Relaxed crystal structures

Li5AlS4 (P21/m), relaxed in r2SCAN:
{"group": "P2_1/m", "cell": {"a": 6.864, "b": 7.79, "c": 6.229, "beta": 89.27}, "sites": [["Al", "2e", 0.8262, 0.25, 0.6322], ["S", "4f", 0.6699, 0.0149, 0.7571], ["S", "2e", 0.1328, 0.25, 0.7521], ["S", "2e", 0.8249, 0.25, 0.2689], ["Li", "2e", 0.1653, 0.25, 0.3447], ["Li", "4f", 0.334, 0.0153, 0.6457], ["Li", "2a", 0, 0, 0], ["Li", "2e", 0.5357, 0.25, 0.0155]]}

Li5BiS4 (R-3m), relaxed in r2SCAN:
{"group": "R-3m", "cell": {"a": 4.031, "c": 78.583}, "sites": [["Bi", "6c", 0, 0, 0.4621], ["S", "6c", 0, 0, 0.3542], ["S", "6c", 0, 0, 0.0627], ["S", "6c", 0, 0, 0.7709], ["S", "6c", 0, 0, 0.1467], ["Li", "6c", 0, 0, 0.6771], ["Li", "6c", 0, 0, 0.3856], ["Li", "6c", 0, 0, 0.0313], ["Li", "6c", 0, 0, 0.0942], ["Li", "6c", 0, 0, 0.7396]]}

Li10Hg2S7 (Cm), relaxed in r2SCAN:
{"group": "Cm", "cell": {"a": 7.003, "b": 4.088, "c": 23.702, "beta": 95.12}, "sites": [["S", "2a", 0, 0, 0], ["S", "2a", 0.4041, 0, 0.1359], ["S", "2a", 0.779, 0, 0.2746], ["S", "2a", 0.1543, 0, 0.4131], ["S", "2a", 0.53, 0, 0.5519], ["S", "2a", 0.8748, 0, 0.6868], ["S", "2a", 0.3487, 0, 0.8404], ["Hg", "2a", 0.1062, 0, 0.7651], ["Hg", "2a", 0.1576, 0, 0.9171], ["Li", "2a", 0.0628, 0, 0.103], ["Li", "2a", 0.4348, 0, 0.2401], ["Li", "2a", 0.8102, 0, 0.3787], ["Li", "2a", 0.1859, 0, 0.5171], ["Li", "2a", 0.5291, 0, 0.6587], ["Li", "2a", 0.3603, 0, 0.0296], ["Li", "2a", 0.7483, 0, 0.1705], ["Li", "2a", 0.123, 0, 0.309], ["Li", "2a", 0.4983, 0, 0.4476], ["Li", "2a", 0.8745, 0, 0.584]]}

Li4SnS4 (P2221), relaxed in r2SCAN:
{"group": "P222_1", "cell": {"a": 10.773, "b": 5.85, "c": 5.797}, "sites": [["Sn", "2a", 0.1136, 0, 0], ["S", "2c", 0, 0.2554, 0.25], ["S", "4e", 0.2497, 0.7655, 0.2272], ["S", "2d", 0.5, 0.2631, 0.25], ["Li", "2a", 0.3923, 0, 0], ["Li", "2a", 0.6451, 0, 0], ["Li", "2b", 0.3669, 0.5, 0], ["Li", "2b", 0.6426, 0.5, 0]]}

Li10Hg2S7 (Fmm2), relaxed in r2SCAN:
{"group": "Fmm2", "cell": {"a": 5.779, "b": 41.788, "c": 5.715}, "sites": [["S", "4a", 0, 0, 0.535], ["Hg", "8c", 0, 0.0408, 0.2532], ["S", "8c", 0, 0.0834, -0.0117], ["S", "8c", 0, 0.1483, 0.5071], ["S", "8c", 0, 0.2161, 0.0081], ["Li", "16e", 0.2424, 0.1143, 0.246], ["Li", "16e", 0.2504, 0.1822, 0.258], ["Li", "8b", 0.25, 0.25, 0.2581]]}

Li10Hg2S7 (Fmm2), relaxed in r2SCAN:
{"group": "Fmm2", "cell": {"a": 5.706, "b": 42.576, "c": 5.602}, "sites": [["S", "4a", 0, 0, 0.535], ["Hg", "8c", 0, 0.0401, 0.2474], ["S", "8c", 0, 0.0815, -0.027], ["S", "8c", 0, 0.1461, 0.4924], ["S", "8c", 0, 0.2126, -0.0067], ["Li", "16e", 0.2422, 0.1126, 0.2316], ["Li", "16e", 0.2504, 0.1794, 0.2432], ["Li", "8c", 0, 0.2318, 0.4927]]}
